Relaxed structures from a DFT study of these cases:
- bulk polar (Pca21) Hf0.5Zr0.5O2; ordered alloy, stress-free
- bulk bcc W; stress-free
- a shorted capacitor of polar (Pca21) Hf0.5Zr0.5O2 (001) between W(110) electrodes; 8 cation planes thick, ordered alloy, bcc W strained to fit the film, abrupt single-domain model

They can include metastable forms, forms that only their symmetry keeps from distorting, and reference structures, such as a clean host or a free molecule. Many lattices were held, and may come from another functional. Learned potentials proposed many of the starting structures, and made any amorphous part.

A periodic stack of film and electrode (3 F, 24 Hf, 93 O, 55 W and 24 Zr atoms), relaxed in r2SCAN+rVV10 with its third lattice vector free:
199
Lattice="5.2453 0 0 0.0046 15.1053 0 2.3403 4.8375 31.7692" pbc="T T T"
Hf 5.102 10.024 0.066
O 3.372 0.936 0.649
O 0.758 6.614 0.586
O 3.384 10.998 0.631
O 0.751 1.554 0.744
O 3.439 5.975 0.77
O 0.815 11.622 0.796
O 1.405 8.983 1.095
O 4.011 13.605 1.131
O 3.998 3.527 1.17
O 1.354 4.036 1.17
O 4.037 8.612 1.189
O 1.372 14.095 1.151
Hf 5.403 7.601 2.446
Hf 5.403 2.608 2.474
Zr 2.783 4.92 2.508
Zr 2.758 10.016 2.462
Hf 5.407 12.707 2.477
Zr 2.775 15.056 2.453
O 1.918 6.658 3.129
O 4.545 0.918 3.178
O 1.923 1.645 3.176
O 4.555 5.944 3.206
O 4.533 10.994 3.152
O 1.908 11.702 3.198
O 3.858 3.572 3.735
O 1.207 3.981 3.732
O 3.828 8.628 3.699
O 1.179 9.004 3.67
O 3.842 13.665 3.702
O 1.207 14.066 3.714
Zr 2.439 2.597 5.027
Hf 5.068 4.94 5.019
Zr 2.446 7.635 4.989
Hf 5.061 9.983 4.977
Zr 2.444 12.68 5.012
Hf 5.063 15.019 4.998
O 3.297 0.876 5.671
O 0.663 1.619 5.694
O 3.295 5.914 5.662
O 0.676 6.652 5.688
O 3.308 10.953 5.66
O 0.669 11.686 5.688
O 4.018 8.608 6.239
O 1.372 9.02 6.228
O 4.009 3.573 6.267
O 1.365 3.983 6.263
O 4.016 13.642 6.252
O 1.367 14.056 6.253
Hf 5.4 2.615 7.535
Zr 2.777 4.96 7.539
Hf 5.407 7.656 7.517
Zr 2.783 9.993 7.522
Hf 5.406 12.685 7.524
Zr 2.782 15.024 7.537
O 1.932 1.657 8.171
O 4.558 5.944 8.202
O 1.928 6.693 8.18
O 4.556 10.974 8.207
O 1.932 11.723 8.173
O 4.56 16.005 8.206
O 3.856 3.583 8.788
O 1.211 3.994 8.785
O 3.859 8.614 8.777
O 1.213 9.03 8.78
O 3.861 13.644 8.783
O 1.215 14.059 8.787
Hf 5.061 9.982 10.049
Zr 2.44 2.6 10.055
Hf 5.062 4.949 10.051
Zr 2.443 7.644 10.055
Zr 2.444 12.672 10.058
Hf 5.062 15.009 10.052
O 5.893 1.639 10.691
O 3.283 5.905 10.69
O 5.905 6.674 10.716
O 3.285 10.93 10.69
O 5.906 11.703 10.709
O 3.281 15.96 10.679
O 4.004 3.57 11.311
O 1.359 3.989 11.304
O 4.006 8.603 11.316
O 1.363 9.028 11.326
O 4.008 13.627 11.316
O 1.362 14.059 11.317
Hf 5.407 2.602 12.556
Zr 2.784 4.943 12.575
Hf 5.413 7.662 12.566
Zr 2.792 10 12.588
Hf 5.429 12.689 12.573
Zr 2.801 15.015 12.58
O 1.968 16.784 13.141
O 4.597 5.903 13.18
O 1.95 6.711 13.196
O 4.616 10.923 13.18
O 1.982 11.766 13.166
O 4.606 15.946 13.152
O 3.869 3.542 13.839
O 1.236 3.992 13.818
O 3.888 8.585 13.86
O 1.242 9.034 13.881
O 3.904 13.613 13.852
O 1.25 14.075 13.862
Hf 5.054 4.919 15.023
Zr 2.391 2.543 15.079
Zr 2.43 7.616 15.083
Hf 5.051 10.018 15.068
Zr 2.448 12.724 15.105
Hf 5.055 15.038 15.074
O 5.795 16.825 15.548
O 3.268 5.855 15.576
O 3.266 10.934 15.559
O 5.915 11.76 15.616
O 3.22 15.871 15.55
O 5.865 6.686 15.706
O 3.941 3.567 16.39
O 1.29 3.985 16.374
O 3.91 8.689 16.414
O 4.018 13.601 16.444
O 1.27 9.003 16.495
O 1.309 14.166 16.457
Hf 5.253 7.63 17.527
Zr 2.692 10.077 17.527
Hf 5.338 2.722 17.6
Zr 2.804 4.824 17.6
Hf 5.534 12.752 17.59
F 4.868 10.772 17.732
Zr 2.902 14.912 17.659
F 1.993 16.926 17.667
O 2.213 12.019 17.865
F 6.22 5.833 18.016
O 3.557 6.636 18.027
O 4.504 16.074 17.977
W 2.415 12.187 19.978
W 3.975 3.86 20.135
W 6.274 5.21 20.123
W 3.521 6.7 20.07
W 4.407 16.223 20.064
W 1.651 17.592 20.147
W 2.928 9.384 20.242
W 5.237 10.76 20.164
W 4.776 13.489 20.21
W 5.836 8.061 20.289
W 1.896 14.844 20.292
W 2.478 4.588 22.302
W 4.866 5.935 22.32
W 6.74 10.122 22.341
W 3.885 11.45 22.34
W 2.952 16.94 22.338
W 5.359 18.293 22.317
W 2.002 7.301 22.355
W 4.355 8.693 22.367
W 6.273 12.791 22.357
W 3.405 14.179 22.358
W 5.795 15.575 22.378
W 3.903 3.884 24.534
W 6.284 5.248 24.536
W 3.42 6.619 24.539
W 5.804 8.009 24.531
W 2.935 9.391 24.54
W 5.302 10.757 24.565
W 2.454 12.132 24.571
W 4.848 13.497 24.555
W 1.994 14.88 24.564
W 4.375 16.253 24.568
W 6.769 17.631 24.555
W 4.833 5.932 26.731
W 1.995 7.317 26.719
W 4.363 8.679 26.733
W 2.453 4.569 26.795
W 6.735 10.07 26.769
W 3.879 11.451 26.782
W 6.264 12.782 26.803
W 3.404 14.163 26.764
W 5.792 15.547 26.76
W 2.942 16.96 26.787
W 5.323 18.315 26.784
W 5.758 7.905 28.822
W 2.993 9.413 28.827
W 4.457 16.199 28.828
W 6.229 5.346 28.892
W 7.284 14.889 28.887
W 3.318 6.617 28.993
W 5.333 10.669 29.016
W 2.362 11.973 29.035
W 4.799 13.367 28.986
W 6.735 17.521 29.042
W 3.866 19.109 28.989
O 3.693 14.828 30.243
O 6.531 13.572 30.356
O 5.703 19.04 30.356
O 3.013 8.192 30.513
O 5.614 9.078 30.533
O 2.924 18.222 30.594
Zr 4.738 7.445 31.705
Hf 7.37 9.75 31.693
Zr 4.766 17.505 31.692
Hf 7.402 19.885 31.73
Zr 4.873 12.373 31.765

A periodic stack of film and electrode (3 F, 24 Hf, 93 O, 55 W and 24 Zr atoms), relaxed in r2SCAN+rVV10 with its third lattice vector free:
199
Lattice="5.2453 0 0 0.0046 15.1053 0 -1.7861 7.2321 31.916" pbc="T T T"
Zr 2.455 7.663 0.002
Hf 5.081 4.909 0.197
O 0.732 1.685 0.578
O 0.709 11.712 0.564
O 3.367 0.974 0.661
O 3.38 5.964 0.682
O 3.359 11.039 0.695
O 0.813 6.601 0.789
O 1.374 14.132 0.999
O 4.022 8.608 1.154
O 1.375 9.097 1.162
O 4.021 13.676 1.182
O 3.991 3.545 1.272
O 1.388 3.967 1.277
Hf 0.151 12.672 2.418
Hf 0.192 2.599 2.521
Hf 0.181 7.68 2.483
Zr 2.782 9.995 2.496
Zr 2.781 15.02 2.46
Zr 2.77 4.983 2.551
O 4.548 0.895 3.14
O 1.925 11.727 3.098
O 1.927 1.629 3.157
O 4.582 5.946 3.163
O 1.936 6.705 3.207
O 4.567 10.996 3.162
O 1.2 14.055 3.644
O 3.87 8.622 3.727
O 1.225 9.046 3.735
O 3.852 13.65 3.703
O 3.868 3.587 3.761
O 1.221 3.986 3.77
Zr 2.454 2.607 5.041
Hf -0.17 4.956 5.034
Zr 2.451 7.657 5.047
Hf -0.176 9.989 5.015
Zr 2.45 12.671 4.986
Hf -0.171 15.01 4.982
O 3.294 10.947 5.639
O 3.316 15.975 5.639
O 0.665 1.627 5.667
O 3.302 5.916 5.661
O 0.675 6.674 5.705
O 0.674 11.703 5.662
O 4.021 13.638 6.238
O 1.378 14.063 6.214
O 4.016 3.579 6.277
O 1.372 3.993 6.276
O 4.017 8.617 6.274
O 1.366 9.041 6.275
Hf 0.168 2.625 7.539
Hf 0.17 12.693 7.518
Zr 2.793 15.028 7.522
Zr 2.787 4.971 7.558
Hf 0.172 7.67 7.555
Zr 2.793 10.002 7.556
O 1.954 16.774 8.149
O 4.574 5.944 8.2
O 1.947 6.713 8.183
O 4.576 10.974 8.189
O 1.947 11.742 8.153
O 4.57 16.006 8.183
O 3.874 3.586 8.791
O 1.225 4.004 8.791
O 3.877 8.62 8.805
O 1.234 9.046 8.811
O 3.873 13.649 8.769
O 1.228 14.074 8.761
Hf -0.172 15.018 10.038
Zr 2.453 2.617 10.058
Hf -0.171 4.963 10.062
Zr 2.451 7.662 10.091
Hf -0.176 9.985 10.077
Zr 2.453 12.68 10.056
O 3.288 5.906 10.676
O 0.663 6.694 10.715
O 3.287 10.934 10.677
O 0.659 11.725 10.681
O 3.297 15.976 10.67
O 0.664 16.754 10.681
O 4.008 3.58 11.31
O 1.37 4.003 11.304
O 4.01 8.606 11.34
O 4.014 13.642 11.296
O 1.366 14.072 11.294
O 1.361 9.048 11.352
Hf 0.174 17.73 12.548
Zr 2.793 4.976 12.584
Hf 0.186 7.668 12.605
Zr 2.81 10.007 12.618
Hf 0.174 12.684 12.561
Zr 2.799 15.022 12.567
O 1.981 11.781 13.133
O -0.631 5.897 13.171
O 1.982 6.743 13.175
O -0.623 10.924 13.173
O -0.657 15.992 13.184
O 1.953 16.78 13.155
O 3.891 3.556 13.841
O 1.242 3.998 13.819
O 3.884 13.629 13.821
O 1.234 14.084 13.828
O 3.914 8.59 13.876
O 1.267 9.059 13.914
Hf -0.181 4.922 15.053
Zr 2.453 7.673 15.136
Hf -0.182 9.994 15.123
Zr 2.415 12.725 15.084
Hf -0.199 15.022 15.069
Zr 2.443 17.665 15.062
O 3.248 10.935 15.539
O 3.3 5.891 15.587
O 0.649 6.702 15.627
O 0.644 11.756 15.592
O 3.239 15.913 15.609
O 0.628 16.743 15.709
O 1.343 3.9 16.34
O 3.941 8.692 16.416
O 3.979 13.613 16.373
O 1.27 14.135 16.399
O 3.947 18.717 16.413
O 1.302 8.98 16.555
Hf 0.023 7.536 17.537
Zr 2.699 4.956 17.57
Zr 2.76 10.167 17.553
Hf 0.176 12.715 17.568
Hf 0.126 17.76 17.564
Zr 2.832 14.854 17.654
O -0.495 10.831 17.903
O 2.129 12.093 17.857
O 0.762 5.698 17.987
O 3.343 6.835 18.018
O 4.12 16.311 18.074
O 1.487 16.392 18.46
W 0.728 5.39 19.99
W 3.201 6.831 20.039
W -0.345 10.816 19.98
W 2.132 12.316 19.967
W -0.793 13.656 20.143
W 1.532 15.023 20.144
W 4.069 16.426 20.129
W 1.33 17.798 20.129
W 3.657 19.151 20.175
W 0.263 8.163 20.312
W 2.588 9.511 20.284
W 1.175 10.254 22.334
W 3.56 11.596 22.29
W 0.696 12.94 22.261
W 3.067 14.335 22.286
W 0.231 15.733 22.305
W 2.616 17.093 22.323
W -0.216 18.488 22.325
W 2.16 19.855 22.311
W -0.714 6.086 22.353
W 1.665 7.417 22.361
W -1.208 8.834 22.361
W 2.608 9.52 24.53
W -0.257 10.902 24.498
W 2.136 12.286 24.48
W -0.726 13.662 24.479
W 1.66 15.029 24.492
W -1.198 16.412 24.51
W 1.19 17.794 24.529
W 3.57 19.147 24.548
W 3.097 6.77 24.564
W 0.238 8.154 24.557
W 0.713 20.513 24.565
W 1.19 10.209 26.725
W 3.536 11.584 26.698
W 0.714 12.967 26.676
W 3.091 14.338 26.684
W 0.256 15.746 26.698
W 2.616 17.105 26.742
W -0.726 6.096 26.78
W 1.649 7.467 26.793
W -1.221 8.827 26.756
W -0.233 18.484 26.769
W 2.15 19.837 26.8
W -0.285 10.884 28.741
W -0.661 13.711 28.732
W 2.153 12.256 28.843
W 1.54 15.019 28.835
W -1.156 16.444 28.786
W 0.144 8.268 28.928
W 3.056 6.889 28.975
W 2.518 9.504 29.025
W 1.271 17.809 29.047
W -1.594 19.037 28.973
W 0.73 20.44 28.968
F 3.214 13.384 30.43
O 2.247 10.978 30.621
O 1.541 16.316 30.585
O 1.916 21.203 30.585
F -0.379 11.489 30.819
F -1.165 15.705 30.838
Zr 0.745 9.848 31.825
Hf 3.171 17.323 31.797
Zr 0.716 19.912 31.833
Hf 3.243 7.245 31.868
